Relaxed structures: P-3m1 Ta2C(0001) on P21/c La2Si2O7(011)

10 cells of Ta2C(0001) on 1 of La2Si2O7(011), with [1-100] along [100]; the film is strained by +1.8% and +0.8% in the plane and −0.8% along its normal. The learned potential PET-MAD placed the film on the substrate, for up to three pairs of terminations. DFT then relaxed up to 6 Å on each side of the interface, with the rest of the substrate held and the rest of the film rigid, and the same atoms of each slab alone.

The strained slab of P-3m1 Ta2C(0001) alone (30 C and 60 Ta atoms), relaxed in r2SCAN+rVV10:
90
Lattice="5.4243 0 0 -0.0936 15.7818 0 0 0 25.6" pbc="T T F"
Ta 3.142 0.824 6.684
Ta 0.42 2.402 6.684
Ta 3.123 3.981 6.684
Ta 0.402 5.559 6.684
Ta 3.105 7.137 6.684
Ta 0.383 8.715 6.684
Ta 3.086 10.293 6.684
Ta 0.364 11.871 6.684
Ta 3.067 13.45 6.684
Ta 0.345 15.028 6.684
C 4.952 0.823 7.882
C 2.231 2.401 7.882
C 4.934 3.98 7.882
C 2.212 5.558 7.882
C 4.915 7.136 7.882
C 2.193 8.714 7.882
C 4.896 10.292 7.882
C 2.175 11.87 7.882
C 4.877 13.449 7.882
C 2.156 15.027 7.882
Ta 1.336 0.822 9.117
Ta 4.039 2.4 9.117
Ta 1.317 3.978 9.117
Ta 4.02 5.557 9.117
Ta 1.299 7.135 9.117
Ta 4.001 8.713 9.117
Ta 1.28 10.291 9.117
Ta 3.983 11.869 9.117
Ta 1.261 13.448 9.117
Ta 3.964 15.026 9.117
Ta 3.161 0.815 11.565
Ta 0.439 2.394 11.565
Ta 3.142 3.972 11.565
Ta 0.421 5.55 11.565
Ta 3.123 7.128 11.565
Ta 0.402 8.706 11.565
Ta 3.105 10.284 11.565
Ta 0.383 11.863 11.565
Ta 3.086 13.441 11.565
Ta 0.364 15.019 11.565
C 4.968 0.815 12.801
C 2.246 2.393 12.801
C 4.949 3.971 12.801
C 2.227 5.549 12.801
C 4.93 7.127 12.801
C 2.209 8.706 12.801
C 4.912 10.284 12.801
C 2.19 11.862 12.801
C 4.893 13.44 12.801
C 2.171 15.018 12.801
Ta 1.35 0.815 14.036
Ta 4.053 2.393 14.036
Ta 1.332 3.972 14.036
Ta 4.034 5.55 14.036
Ta 1.313 7.128 14.036
Ta 4.016 8.706 14.036
Ta 1.294 10.284 14.036
Ta 3.997 11.863 14.036
Ta 1.275 13.441 14.036
Ta 3.978 15.019 14.036
Ta 3.159 0.811 16.45
Ta 0.438 2.389 16.45
Ta 3.141 3.967 16.45
Ta 0.419 5.545 16.45
Ta 3.122 7.123 16.45
Ta 0.401 8.702 16.45
Ta 3.103 10.28 16.45
Ta 0.382 11.858 16.45
Ta 3.085 13.436 16.45
Ta 0.363 15.014 16.45
C 4.967 0.81 17.666
C 2.246 2.388 17.666
C 4.949 3.966 17.666
C 2.227 5.544 17.666
C 4.93 7.123 17.666
C 2.208 8.701 17.666
C 4.911 10.279 17.666
C 2.19 11.857 17.666
C 4.893 13.435 17.666
C 2.171 15.013 17.666
Ta 1.352 0.811 18.905
Ta 4.055 2.39 18.905
Ta 1.333 3.968 18.905
Ta 4.036 5.546 18.905
Ta 1.315 7.124 18.905
Ta 4.017 8.702 18.905
Ta 1.296 10.281 18.905
Ta 3.999 11.859 18.905
Ta 1.277 13.437 18.905
Ta 3.98 15.015 18.905
